Relaxed point defects in KAgLa2Te4 (P21/c)

Each is one defect in a periodic cell, named by the atoms that it adds and removes. Nearby atoms may have rearranged, and its site needn't be the most stable one. Unless it was free, the lattice is the bulk crystal's, which may come from another functional.

One interstitial La atom (Ag8K8La17Te32, charge +3), loosely relaxed in r2SCAN+rVV10:
65
Lattice="1.3622 9.2936 -7.942 1.3622 -9.2936 -7.942 -15.5337 0 -0.0122" pbc="T T T"
La -1.16 -1.255 -14.589
K -5.375 1.085 -13.925
La -9.621 -1.2 -13.263
Te 0.446 1.181 -13.029
Ag -12.377 -3.471 -12.384
Te -3.328 -1.173 -12.211
Te -3.461 3.395 -12.17
Te -8.048 -3.479 -11.667
Te -8.034 1.127 -11.628
Ag 0.893 3.388 -11.266
Te -11.782 3.566 -11.115
Te -11.887 -1.092 -10.983
Te -11.799 -5.789 -10.884
La -1.868 -3.5 -10.617
La -1.788 1.117 -10.523
La -1.942 5.676 -10.541
K -6.011 -5.795 -10.002
K -6.047 -1.169 -9.947
K -6.086 3.458 -9.867
La -10.251 -3.418 -9.377
La -10.308 1.16 -9.311
La -10.343 5.919 -9.292
Te -0.333 7.925 -9.058
Te -0.356 -5.932 -8.966
Te -0.297 -1.266 -8.948
Te -0.257 3.472 -8.838
Ag -13.063 -1.094 -8.454
Ag -13.112 8.159 -8.437
Te -4.08 -8.24 -8.293
Te -4.074 -3.47 -8.255
Te -4.027 1.123 -8.247
Te -4.069 5.741 -8.193
Ag 0.352 -8.437 -7.694
Te -8.634 -5.747 -7.738
Te -8.767 -1.118 -7.682
Te -8.821 3.527 -7.74
Te -8.772 8.161 -7.661
Ag 0.259 1.076 -7.468
Te -12.395 -8.045 -6.957
Te -12.493 1.209 -6.956
Te -12.593 5.82 -7.009
Te -12.417 -3.422 -6.918
La -2.842 -5.881 -6.664
La -2.521 -1.159 -6.623
La -2.474 3.409 -6.562
La -14.421 -5.738 -6.181
K -6.744 -3.437 -5.983
K -6.728 1.181 -6.014
K -6.75 5.792 -5.98
La -10.995 3.543 -5.369
La -10.581 -5.759 -5.282
La -10.91 -1.044 -5.287
Te -0.998 -3.608 -4.997
Te -0.989 5.792 -4.968
Te -0.907 1.042 -4.918
Ag -13.739 -3.149 -4.364
Te -4.738 -1.262 -4.278
Te -4.71 3.441 -4.266
Te -9.369 1.251 -3.747
Te -9.395 -3.404 -3.637
Ag -0.372 3.432 -3.566
Te -13.212 -0.91 -2.982
La -3.228 1.036 -2.711
K -7.424 -1.17 -1.991
La -11.514 1.228 -1.397

One interstitial La atom (Ag8K8La17Te32, charge +2, atomic moments summing to 0.5 μB), loosely relaxed in r2SCAN+rVV10:
65
Lattice="1.3622 9.2936 -7.942 1.3622 -9.2936 -7.942 -15.5337 0 -0.0122" pbc="T T T"
La -1.169 -1.238 -14.588
K -5.374 1.121 -13.929
La -9.614 -1.189 -13.272
Te 0.466 1.13 -12.985
Ag -12.38 -3.458 -12.39
Te -3.338 -1.186 -12.21
Te -3.424 3.396 -12.194
Te -8.051 -3.471 -11.653
Te -8.045 1.15 -11.648
Ag 0.869 3.378 -11.27
Te -11.88 -1.076 -10.993
Te -11.814 3.586 -11.032
Te -11.799 -5.786 -10.894
La -1.867 -3.516 -10.608
La -1.939 5.671 -10.556
La -1.799 1.115 -10.541
K -6.02 -5.803 -9.975
K -6.051 -1.166 -9.949
K -6.082 3.468 -9.911
La -10.268 -3.412 -9.359
La -10.29 1.174 -9.321
La -10.321 5.92 -9.295
Te -0.335 7.924 -9.053
Te -0.318 -5.927 -8.99
Te -0.304 -1.271 -8.955
Te -0.27 3.467 -8.832
Ag -13.062 -1.064 -8.46
Ag -13.097 8.135 -8.439
Te -4.069 -8.219 -8.281
Te -4.067 -3.488 -8.249
Te -4.033 1.117 -8.249
Te -4.073 5.742 -8.194
Ag 0.341 -8.442 -7.675
Te -8.665 -5.741 -7.733
Te -8.761 -1.117 -7.682
Te -8.798 3.529 -7.732
Te -8.755 8.166 -7.658
Ag 0.266 1.067 -7.475
Te -12.402 -8.091 -6.984
Te -12.484 1.238 -6.967
Te -12.577 5.8 -7.007
Te -12.456 -3.386 -6.947
La -2.687 -5.875 -6.649
La -2.528 -1.18 -6.62
La -2.488 3.403 -6.561
La -14.41 -5.756 -6.152
K -6.744 -3.472 -5.976
K -6.731 1.173 -6.007
K -6.751 5.796 -5.974
La -10.973 3.546 -5.361
La -10.742 -5.751 -5.318
La -10.924 -1.055 -5.306
Te -0.986 -3.568 -4.951
Te -0.996 5.79 -4.977
Te -0.916 1.033 -4.932
Ag -13.719 -3.16 -4.367
Te -4.739 -1.257 -4.276
Te -4.723 3.438 -4.265
Te -9.406 -3.409 -3.66
Te -9.375 1.237 -3.745
Ag -0.382 3.421 -3.58
Te -13.201 -0.917 -2.987
La -3.223 1.044 -2.694
K -7.421 -1.167 -1.991
La -11.516 1.231 -1.386

Te in place of one K atom (Ag8K7La16Te33, charge +1), loosely relaxed in r2SCAN+rVV10:
64
Lattice="1.3622 9.2936 -7.942 1.3622 -9.2936 -7.942 -15.5337 0 -0.0122" pbc="T T T"
La -1.149 -1.181 -14.469
La -9.788 -1.126 -13.166
Te 0.461 1.127 -12.875
Ag -12.409 -3.498 -12.362
Te -3.355 -1.151 -12.18
Te -3.357 3.471 -12.223
Te -8.125 1.154 -11.656
Te -8.118 -3.454 -11.616
Ag 0.889 3.5 -11.459
Te -11.79 -5.849 -10.894
Te -11.978 -1.133 -10.873
Te -11.875 3.454 -10.819
La -1.856 -3.494 -10.556
La -1.81 1.181 -10.578
La -1.856 5.769 -10.55
K -6.041 -5.764 -10.031
K -6.043 -1.119 -9.993
K -6.035 3.435 -9.991
La -10.382 -3.412 -9.343
La -10.375 5.785 -9.323
La -10.267 1.135 -9.232
Te -0.262 -5.781 -8.9
Te -0.329 -1.195 -8.939
Te -0.23 3.526 -8.893
Te -0.34 8.109 -8.93
Ag -13.082 8.159 -8.418
Ag -13.126 -1.185 -8.299
Te -4.033 -8.131 -8.211
Te -4.074 -3.493 -8.205
Te -4.048 1.161 -8.242
Te -4.067 5.814 -8.193
Te -8.74 -1.213 -7.654
Te -8.747 3.526 -7.685
Ag 0.247 -8.138 -7.484
Te -8.766 -5.777 -7.542
Ag 0.25 1.153 -7.492
Te -8.779 8.09 -7.495
Te -7.05 -8.135 -7.415
Te -12.45 -8.069 -7.015
Te -12.54 -3.582 -6.963
Te -12.551 5.819 -6.963
Te -12.501 1.18 -6.896
La -2.536 -1.144 -6.605
La -2.477 3.456 -6.602
La -2.464 -5.787 -6.543
K -6.715 1.162 -5.996
K -6.694 -3.485 -5.9
K -6.694 5.804 -5.896
La -10.999 -1.207 -5.341
La -10.966 3.522 -5.343
La -11.072 -5.832 -5.202
Te -0.99 -3.427 -4.958
Te -0.992 5.803 -4.965
Te -0.912 1.11 -4.932
Ag -13.765 -3.51 -4.424
Te -4.715 3.464 -4.267
Te -4.722 -1.147 -4.225
Te -9.426 1.16 -3.785
Te -9.463 -3.511 -3.657
Ag -0.419 3.463 -3.493
Te -13.231 -1.123 -3.008
La -3.114 1.174 -2.66
K -7.412 -1.208 -2.067
La -11.595 1.128 -1.433

Te in place of one K atom (Ag8K7La16Te33, charge +3), relaxed in r2SCAN+rVV10:
64
Lattice="1.3622 9.2936 -7.942 1.3622 -9.2936 -7.942 -15.5337 0 -0.0122" pbc="T T T"
La -1.168 -1.15 -14.536
Te -5.383 1.165 -13.903
La -9.638 -1.177 -13.281
Te 0.325 -3.411 -12.864
Te 0.43 1.117 -12.891
Ag -12.409 -3.458 -12.386
Te -3.613 -0.938 -12.356
Te -3.611 3.279 -12.383
Te -7.768 1.17 -11.868
Te -8.079 -3.469 -11.625
Ag 0.97 3.481 -11.478
Te -11.799 -5.784 -10.865
Te -11.823 -1.11 -10.935
Te -11.757 3.439 -10.918
La -1.808 1.184 -10.561
La -1.889 -3.548 -10.53
La -1.865 5.821 -10.544
K -6.063 -5.793 -10.001
K -6.06 -1.176 -9.874
K -6.059 3.52 -9.88
La -10.292 -3.409 -9.324
La -10.244 1.159 -9.257
La -10.324 5.781 -9.322
Te -0.342 -1.193 -8.998
Te -0.258 3.521 -8.953
Te -0.297 -5.787 -8.937
Ag -13.099 -1.169 -8.421
Ag -13.092 8.163 -8.396
Te -4.06 -3.49 -8.199
Te -4.03 1.178 -8.238
Te -4.048 5.82 -8.212
Te -4.345 -8.132 -8.042
Te -8.76 3.497 -7.68
Te -8.755 -1.153 -7.648
Ag 0.258 -8.137 -7.484
Te -8.519 -6.043 -7.53
Ag 0.271 1.15 -7.519
Te -8.53 8.353 -7.506
Te -12.547 -3.545 -7.011
Te -12.47 1.195 -7.004
Te -12.545 5.806 -6.985
Te -12.482 -8.089 -6.94
La -2.487 -5.831 -6.596
La -2.526 -1.137 -6.606
La -2.468 3.488 -6.592
K -6.761 -3.432 -5.955
K -6.739 1.164 -5.96
K -6.75 5.765 -5.964
La -10.952 -5.769 -5.341
La -11.022 -1.179 -5.327
La -10.974 3.511 -5.311
Te -1.041 -3.482 -4.964
Te -0.905 1.136 -4.932
Ag -13.778 -3.526 -4.463
Te -4.732 3.486 -4.273
Te -4.731 -1.171 -4.238
Te -9.454 -3.485 -3.677
Te -9.47 1.162 -3.727
Ag -0.402 3.509 -3.517
Te -13.245 -1.166 -2.985
La -3.166 1.169 -2.703
K -7.434 -1.177 -2.051
La -11.667 1.143 -1.401
Te -1.728 -1.173 -1.027

Te in place of one K atom (Ag8K7La16Te33, charge -1), relaxed in r2SCAN+rVV10:
64
Lattice="1.3622 9.2936 -7.942 1.3622 -9.2936 -7.942 -15.5337 0 -0.0122" pbc="T T T"
La -1.198 -1.137 -14.514
La -9.501 -1.095 -13.298
Te 0.357 -3.467 -12.911
Te 0.432 1.116 -12.873
Ag -12.399 -3.486 -12.359
Te -3.365 -1.167 -12.159
Te -3.368 3.48 -12.21
Te -8.068 -3.471 -11.621
Te -8.114 1.166 -11.457
Ag 0.923 3.49 -11.458
Te -11.801 3.379 -11.076
Te -11.91 -1.065 -11.016
La -1.841 -3.497 -10.551
La -1.832 1.18 -10.584
La -1.855 5.775 -10.556
K -6.048 -5.873 -9.875
K -6.054 -1.153 -9.941
K -6.051 3.482 -9.944
La -10.402 -3.367 -9.383
La -10.458 5.712 -9.396
La -10.349 1.151 -9.26
Te -0.217 -5.758 -8.881
Te -0.327 -1.183 -8.939
Te -0.236 3.521 -8.904
Te -0.304 8.07 -8.904
Ag -13.073 -1.149 -8.418
Ag -13.03 8.141 -8.416
Te -3.984 -8.132 -8.223
Te -4.055 -3.478 -8.194
Te -4.052 1.164 -8.222
Te -4.057 5.792 -8.192
Te -8.67 -5.348 -7.716
Te -8.763 -1.139 -7.651
Te -8.776 3.472 -7.686
Te -8.711 7.626 -7.667
Ag 0.278 -8.144 -7.472
Ag 0.252 1.158 -7.485
Te -8.039 -8.165 -7.144
Te -12.464 -8.086 -6.981
Te -12.538 -3.538 -6.996
Te -12.519 1.177 -6.871
Te -12.546 5.812 -6.944
La -2.503 -5.839 -6.578
La -2.529 -1.14 -6.577
La -2.469 3.46 -6.577
K -6.738 1.166 -5.968
K -6.675 -3.392 -5.856
K -6.654 5.706 -5.842
La -10.79 -5.872 -5.381
La -10.988 -1.208 -5.337
La -10.948 3.525 -5.331
Te -1.008 -3.453 -4.971
Te -0.915 1.12 -4.932
Ag -13.749 -3.481 -4.476
Te -4.714 -1.13 -4.193
Te -4.694 3.443 -4.223
Te -9.445 -3.5 -3.668
Te -9.414 1.16 -3.744
Ag -0.399 3.486 -3.499
Te -13.239 -1.123 -3.028
Te -13.145 3.449 -2.967
La -3.11 1.169 -2.567
K -7.435 -1.104 -1.91
La -11.552 1.122 -1.352

Te in place of one K atom (Ag8K7La16Te33, charge -3), relaxed in r2SCAN+rVV10:
64
Lattice="1.3622 9.2936 -7.942 1.3622 -9.2936 -7.942 -15.5337 0 -0.0122" pbc="T T T"
La -1.167 -1.131 -14.549
La -9.754 -1.232 -13.246
Te 0.451 1.12 -12.887
Ag -12.397 -3.589 -12.268
Te -3.338 -1.18 -12.171
Te -3.342 3.487 -12.233
Te -8.179 1.151 -11.701
Te -8.124 -3.495 -11.555
Ag 0.864 3.501 -11.465
Te -12.051 -1.074 -10.967
Te -11.92 3.41 -10.936
La -1.845 -3.512 -10.567
La -1.84 1.18 -10.618
La -1.876 5.787 -10.568
K -6.101 3.429 -10.052
K -6.109 -1.114 -10.027
K -6.106 -5.834 -9.822
La -10.499 -3.417 -9.307
La -10.309 1.141 -9.331
La -10.45 5.765 -9.306
Te -0.374 -1.183 -8.958
Te -0.172 -5.74 -8.92
Te -0.294 3.519 -8.916
Te -0.284 8.048 -8.943
Ag -13.116 -1.097 -8.372
Ag -13.035 8.075 -8.363
Te -3.74 -8.113 -8.284
Te -4.069 1.162 -8.251
Te -4.063 -3.469 -8.213
Te -4.076 5.782 -8.205
Te -8.782 -1.131 -7.675
Te -8.751 3.437 -7.709
Te -7.02 -8.163 -7.511
Ag 0.354 -8.147 -7.498
Te -8.947 -5.356 -7.545
Ag 0.29 1.155 -7.534
Te -8.969 7.666 -7.457
Te -12.385 -8.11 -7.023
Te -12.727 5.673 -6.954
Te -12.715 -3.448 -6.922
Te -12.495 1.227 -6.929
La -2.451 -5.83 -6.603
La -2.544 -1.141 -6.588
La -2.494 3.456 -6.587
K -6.737 1.157 -6.002
K -6.732 -3.468 -5.906
K -6.726 5.784 -5.878
La -11.038 -5.755 -5.329
La -11.025 -1.163 -5.312
La -10.952 3.521 -5.314
Te -1.01 -3.419 -4.958
Te -0.877 1.126 -4.996
Te -1.02 5.805 -4.982
Ag -13.754 -3.381 -4.308
Te -4.72 3.451 -4.251
Te -4.737 -1.136 -4.223
Te -9.374 1.166 -3.833
Te -9.478 -3.467 -3.646
Ag -0.293 3.478 -3.516
Te -13.138 -1.023 -2.926
Te -13.073 3.339 -2.913
La -3.033 1.172 -2.617
K -7.464 -1.149 -1.894
La -11.079 1.126 -1.051

Te in place of one K atom (Ag8K7La16Te33, charge +2, atomic moments summing to 0.6 μB), loosely relaxed in r2SCAN+rVV10:
64
Lattice="1.3622 9.2936 -7.942 1.3622 -9.2936 -7.942 -15.5337 0 -0.0122" pbc="T T T"
Te -11.132 1.146 -14.909
La -1.178 -1.072 -14.539
Te -5.403 1.144 -13.874
La -9.67 -1.265 -13.357
Te 0.443 1.168 -12.858
Te 0.3 -3.342 -12.849
Ag -12.435 -3.513 -12.387
Te -3.625 -0.838 -12.338
Te -3.371 3.543 -12.19
Te -7.741 1.088 -11.927
Te -8.073 -3.509 -11.651
Ag 0.992 3.54 -11.436
Te -11.733 3.324 -10.978
Te -11.799 -5.834 -10.889
Te -11.793 -1.166 -10.943
La -1.874 -3.499 -10.488
La -1.772 1.288 -10.521
La -1.836 5.856 -10.518
K -6.063 -5.794 -9.994
K -6.059 -1.18 -9.868
K -6.029 3.508 -9.925
La -10.276 -3.474 -9.334
La -10.266 1.102 -9.25
La -10.361 5.743 -9.346
Te -0.342 -1.138 -8.966
Te -0.291 -5.72 -8.923
Te -0.212 3.583 -8.888
Ag -13.085 -1.236 -8.44
Ag -13.101 8.091 -8.429
Te -4.063 -3.441 -8.185
Te -4.032 1.209 -8.221
Te -4.053 5.865 -8.182
Te -4.269 -8.056 -8.069
Te -8.74 -1.197 -7.652
Te -8.753 3.438 -7.712
Te -8.773 8.08 -7.707
Te -8.564 -6.063 -7.619
Ag 0.24 -8.062 -7.459
Ag 0.252 1.202 -7.469
Te -12.531 -3.604 -7.032
Te -12.473 1.133 -7.009
Te -12.606 5.72 -7.005
La -2.522 -1.091 -6.573
La -2.467 3.539 -6.581
La -2.469 -5.758 -6.54
K -6.737 1.169 -5.957
K -6.775 5.824 -5.996
K -6.737 -3.492 -5.936
La -10.928 -5.83 -5.394
La -11.024 -1.239 -5.329
La -10.98 3.467 -5.339
Te -0.996 -3.406 -4.939
Te -0.935 1.19 -4.897
Ag -13.747 -3.617 -4.481
Te -4.746 3.559 -4.26
Te -4.74 -1.116 -4.211
Te -9.449 -3.538 -3.703
Te -9.468 1.126 -3.746
Ag -0.404 3.582 -3.51
Te -13.288 -1.223 -3.045
La -3.199 1.227 -2.648
K -7.453 -1.162 -1.995
La -11.697 1.048 -1.431
Te -1.73 -1.088 -0.994

Te in place of one K atom (Ag8K7La16Te33, charge -2, atomic moments summing to 0.6 μB), loosely relaxed in r2SCAN+rVV10:
64
Lattice="1.3622 9.2936 -7.942 1.3622 -9.2936 -7.942 -15.5337 0 -0.0122" pbc="T T T"
La -1.167 -1.14 -14.532
La -9.684 -1.209 -13.241
Te 0.451 1.12 -12.893
Ag -12.404 -3.566 -12.296
Te -3.347 -1.178 -12.184
Te -3.351 3.487 -12.24
Te -8.096 -3.498 -11.58
Te -8.159 1.153 -11.64
Ag 0.884 3.497 -11.47
Te -12.011 -1.07 -10.989
Te -11.877 3.398 -10.995
La -1.849 -3.511 -10.574
La -1.839 1.179 -10.619
La -1.87 5.783 -10.574
K -6.095 -1.124 -10.012
K -6.088 3.444 -10.029
K -6.103 -5.893 -9.795
La -10.468 -3.396 -9.346
La -10.313 1.146 -9.313
La -10.454 5.744 -9.349
Te -0.361 -1.187 -8.961
Te -0.185 -5.75 -8.913
Te -0.28 3.518 -8.92
Te -0.292 8.061 -8.935
Ag -13.108 -1.114 -8.386
Ag -13.037 8.112 -8.375
Te -3.83 -8.122 -8.262
Te -4.062 1.161 -8.252
Te -4.062 -3.478 -8.214
Te -4.071 5.789 -8.206
Te -8.781 -1.128 -7.667
Te -8.76 3.444 -7.702
Te -8.843 -5.349 -7.629
Ag 0.34 -8.144 -7.498
Ag 0.28 1.151 -7.528
Te -8.876 7.653 -7.548
Te -7.363 -8.187 -7.281
Te -12.404 -8.099 -6.982
Te -12.643 -3.478 -6.946
Te -12.501 1.214 -6.924
Te -12.659 5.727 -6.949
La -2.46 -5.826 -6.59
La -2.544 -1.143 -6.59
La -2.49 3.457 -6.586
K -6.74 1.159 -5.987
K -6.718 -3.425 -5.89
K -6.711 5.744 -5.871
La -10.948 -5.769 -5.329
La -11.015 -1.169 -5.314
La -10.946 3.513 -5.317
Te -1.005 -3.426 -4.965
Te -0.888 1.124 -4.985
Te -1.012 5.809 -4.982
Ag -13.752 -3.408 -4.363
Te -4.726 -1.131 -4.209
Te -4.715 3.445 -4.242
Te -9.385 1.163 -3.785
Te -9.454 -3.459 -3.651
Ag -0.317 3.48 -3.516
Te -13.175 -1.045 -2.954
Te -13.093 3.361 -2.928
La -3.056 1.174 -2.613
K -7.471 -1.093 -1.852
La -11.252 1.129 -1.121

Te in place of one Ag atom (Ag7K8La16Te33, charge +3), loosely relaxed in r2SCAN+rVV10:
64
Lattice="1.3622 9.2936 -7.942 1.3622 -9.2936 -7.942 -15.5337 0 -0.0122" pbc="T T T"
La -1.282 -1.137 -14.421
K -5.381 1.136 -13.932
La -9.578 -1.185 -13.177
Te 0.361 -3.425 -12.932
Te 0.463 1.089 -12.88
Ag -12.438 -3.512 -12.337
Te -3.395 3.414 -12.26
Te -3.422 -1.156 -12.123
Te -8.096 1.176 -11.673
Te -8.08 -3.507 -11.634
Ag 0.943 3.467 -11.485
Te -11.9 -1.13 -10.979
Te -11.789 3.478 -10.945
La -1.928 5.653 -10.642
La -1.838 -3.478 -10.539
La -1.783 1.164 -10.539
K -6.016 -5.796 -9.92
K -6.052 -1.162 -9.905
K -6.026 3.47 -9.924
La -10.346 -3.474 -9.319
La -10.314 1.142 -9.315
La -10.236 5.764 -9.319
Te -0.204 -5.762 -8.928
Te -0.303 -1.19 -8.929
Te -0.207 3.536 -8.929
Ag -13.076 -1.148 -8.415
Te -13.256 8.082 -8.428
Te -4.011 -8.142 -8.249
Te -4.027 -3.485 -8.19
Te -4.032 1.173 -8.233
Te -4.023 5.826 -8.21
Te -8.746 -5.789 -7.683
Te -8.753 -1.164 -7.69
Te -8.763 3.478 -7.696
Te -8.827 8.129 -7.682
Ag 0.224 -8.1 -7.485
Ag 0.249 1.17 -7.488
Te -12.566 -3.522 -6.983
Te -12.666 5.643 -7.005
Te -12.523 -8.036 -6.925
Te -12.491 1.184 -6.912
La -2.46 -5.828 -6.605
La -2.517 -1.135 -6.588
La -2.455 3.483 -6.614
K -6.696 -3.465 -5.97
K -6.695 1.153 -5.976
K -6.748 5.838 -5.988
La -10.929 -1.187 -5.445
La -10.883 -5.695 -5.29
La -10.87 3.408 -5.28
Te -1.01 -3.458 -4.95
Te -0.913 1.14 -4.929
Ag -13.782 -3.512 -4.477
Te -4.754 3.561 -4.32
Te -4.701 -1.158 -4.194
Te -9.404 -3.427 -3.678
Te -9.408 1.1 -3.705
Ag -0.422 3.517 -3.544
Te -13.346 -1.1 -3.072
Te -13.15 3.423 -3.009
La -3.234 1.317 -2.722
K -7.381 -1.161 -1.94
La -11.556 1.221 -1.349
Te -1.862 -1.171 -1.051

Te in place of one Ag atom (Ag7K8La16Te33, charge +1), loosely relaxed in r2SCAN+rVV10:
64
Lattice="1.3622 9.2936 -7.942 1.3622 -9.2936 -7.942 -15.5337 0 -0.0122" pbc="T T T"
La -1.254 -1.118 -14.544
K -5.35 1.199 -13.866
La -9.572 -1.212 -13.296
Te 0.332 -3.428 -12.937
Te 0.417 1.131 -12.883
Ag -12.468 -3.582 -12.297
Te -3.415 -1.145 -12.156
Te -3.384 3.501 -12.21
Te -8.086 -3.499 -11.653
Te -8.122 1.143 -11.683
Ag 0.932 3.494 -11.47
Te -11.859 -1.16 -11.014
Te -11.785 3.536 -10.891
La -1.861 -3.479 -10.568
La -1.803 1.194 -10.565
La -1.897 5.821 -10.555
K -6.038 -5.779 -9.931
K -6.055 -1.157 -9.934
K -6.046 3.464 -9.933
La -10.324 -3.495 -9.326
La -10.331 1.147 -9.329
La -10.227 5.851 -9.247
Te -0.311 -1.175 -8.955
Te -0.265 -5.73 -8.935
Te -0.251 3.541 -8.922
Ag -13.071 -1.168 -8.452
Te -4.052 1.167 -8.252
Te -12.613 8.029 -8.296
Te -4.102 -8.068 -8.23
Te -4.059 -3.456 -8.215
Te -4.098 5.784 -8.197
Te -8.755 -5.811 -7.667
Te -8.755 -1.159 -7.712
Te -8.77 3.466 -7.7
Te -8.621 8.134 -7.617
Ag 0.07 -8.108 -7.534
Ag 0.233 1.177 -7.493
Te -12.629 -7.973 -6.954
Te -12.553 -3.535 -6.998
Te -12.691 5.46 -6.959
Te -12.493 1.149 -6.927
La -2.499 -5.793 -6.595
La -2.521 -1.126 -6.6
La -2.485 3.479 -6.603
K -6.719 -3.473 -5.978
K -6.712 1.168 -5.996
K -6.721 5.788 -5.943
La -10.922 -1.205 -5.414
La -10.928 -5.732 -5.287
La -10.895 3.394 -5.273
Te -1.022 -3.439 -4.962
Te -0.937 1.147 -4.938
Ag -13.785 -3.495 -4.489
Te -4.757 -1.145 -4.289
Te -4.755 3.517 -4.292
Te -9.416 -3.469 -3.67
Te -9.389 1.092 -3.691
Ag -0.417 3.52 -3.533
Te -13.31 -1.039 -3.189
Te -13.135 3.369 -2.945
La -3.233 1.214 -2.646
K -7.338 -1.168 -1.979
La -11.537 1.12 -1.304
Te -1.897 -1.134 -1.028

Te in place of one Ag atom (Ag7K8La16Te33, charge +2, atomic moments summing to 0.6 μB), loosely relaxed in r2SCAN+rVV10:
64
Lattice="1.3622 9.2936 -7.942 1.3622 -9.2936 -7.942 -15.5337 0 -0.0122" pbc="T T T"
La -1.247 -1.129 -14.465
K -5.392 1.147 -13.936
La -9.692 -1.096 -13.19
Te 0.365 -3.42 -12.938
Te 0.448 1.102 -12.896
Ag -12.402 -3.542 -12.366
Te -3.41 -1.151 -12.159
Te -3.383 3.457 -12.243
Te -8.113 -3.441 -11.681
Te -8.108 1.156 -11.672
Ag 0.924 3.468 -11.492
Te -11.947 -1.146 -10.971
Te -11.818 3.473 -10.991
La -1.799 1.167 -10.563
La -1.874 5.7 -10.615
La -1.84 -3.464 -10.549
K -6.024 -5.764 -9.929
K -6.056 -1.156 -9.931
K -6.051 3.477 -9.931
La -10.39 5.836 -9.374
La -10.331 -3.473 -9.312
La -10.332 1.167 -9.316
Te -0.217 -5.723 -8.935
Te -0.31 -1.172 -8.945
Te -0.239 3.51 -8.943
Ag -13.076 -1.139 -8.384
Te -4.003 -8.131 -8.264
Te -4.035 -3.463 -8.196
Te -4.03 1.176 -8.24
Te -4.014 5.819 -8.215
Te -13.253 7.786 -7.912
Te -8.719 -5.793 -7.701
Te -8.746 -1.14 -7.718
Te -8.797 3.516 -7.737
Te -8.89 8.089 -7.629
Ag 0.261 -8.042 -7.481
Ag 0.277 1.162 -7.485
Te -12.823 5.213 -7.072
Te -12.492 -7.901 -7.029
Te -12.562 -3.532 -7.015
Te -12.481 1.206 -6.92
La -2.466 -5.809 -6.607
La -2.502 -1.127 -6.587
La -2.46 3.48 -6.603
K -6.719 -3.446 -5.958
K -6.702 1.17 -6.002
K -6.761 5.824 -5.997
La -10.944 -1.199 -5.397
La -10.893 -5.718 -5.32
La -10.813 3.388 -5.248
Te -0.995 -3.453 -4.965
Te -0.902 1.156 -4.935
Ag -13.739 -3.43 -4.475
Te -4.736 3.541 -4.3
Te -4.673 -1.142 -4.176
Te -9.424 -3.454 -3.651
Te -9.339 1.097 -3.696
Ag -0.372 3.534 -3.537
Te -13.239 -1.037 -3.148
Te -13.123 3.424 -2.993
La -3.177 1.311 -2.695
K -7.399 -1.184 -1.924
La -11.582 1.162 -1.374
Te -1.725 -1.162 -1.019

Te in place of one La atom (Ag8K8La15Te33, charge +1), relaxed in r2SCAN+rVV10:
64
Lattice="1.3622 9.2936 -7.942 1.3622 -9.2936 -7.942 -15.5337 0 -0.0122" pbc="T T T"
La -1.164 -1.125 -14.531
K -5.37 1.139 -13.914
La -9.675 -1.2 -13.296
Te 0.483 1.156 -12.874
Ag -12.398 -3.506 -12.409
Te -3.368 -1.153 -12.18
Te -3.376 3.479 -12.225
Te -8.088 1.142 -11.686
Te -8.1 -3.495 -11.643
Ag 0.991 3.532 -11.453
Te -11.902 -1.141 -10.977
Te -11.734 3.591 -10.777
La -1.834 -3.499 -10.573
La -1.782 1.187 -10.567
La -1.875 5.786 -10.558
K -6.066 -5.813 -9.944
K -6.069 -1.168 -9.933
K -6.036 3.472 -9.946
La -10.328 -3.482 -9.307
La -10.293 1.084 -9.321
Te -10.221 5.779 -9.264
Te -0.328 -1.189 -8.951
Te -0.237 -5.767 -8.922
Te -0.236 3.536 -8.921
Ag -13.091 -1.176 -8.425
Te -4.057 1.169 -8.255
Ag -13.202 8.202 -8.313
Te -4.057 -8.123 -8.24
Te -4.056 -3.488 -8.23
Te -4.062 5.818 -8.194
Te -8.8 3.54 -7.763
Te -8.767 -5.833 -7.671
Te -8.825 8.024 -7.744
Te -8.776 -1.175 -7.62
Ag 0.249 -8.142 -7.508
Ag 0.237 1.167 -7.503
Te -12.51 5.761 -7.088
Te -12.567 -3.54 -7.005
Te -12.504 1.178 -6.972
Te -12.495 -8.077 -6.931
La -2.472 -5.816 -6.604
La -2.543 -1.137 -6.61
La -2.473 3.463 -6.607
K -6.733 -3.497 -5.965
K -6.734 1.167 -5.963
K -6.738 5.811 -5.953
La -10.99 -5.802 -5.328
La -11.079 -1.174 -5.341
La -10.995 3.496 -5.348
Te -1.045 -3.439 -4.976
Te -0.974 5.839 -5.017
Te -0.905 1.106 -4.937
Ag -13.836 -3.545 -4.539
Te -4.732 3.495 -4.287
Te -4.754 -1.161 -4.248
Te -9.478 1.157 -3.739
Te -9.561 -3.48 -3.531
Ag -0.457 3.492 -3.538
Te -13.19 3.445 -2.998
Te -13.151 -1.384 -2.826
La -3.173 1.191 -2.635
K -7.414 -1.144 -1.99
La -11.677 1.156 -1.372
Te -1.729 -1.185 -1.029
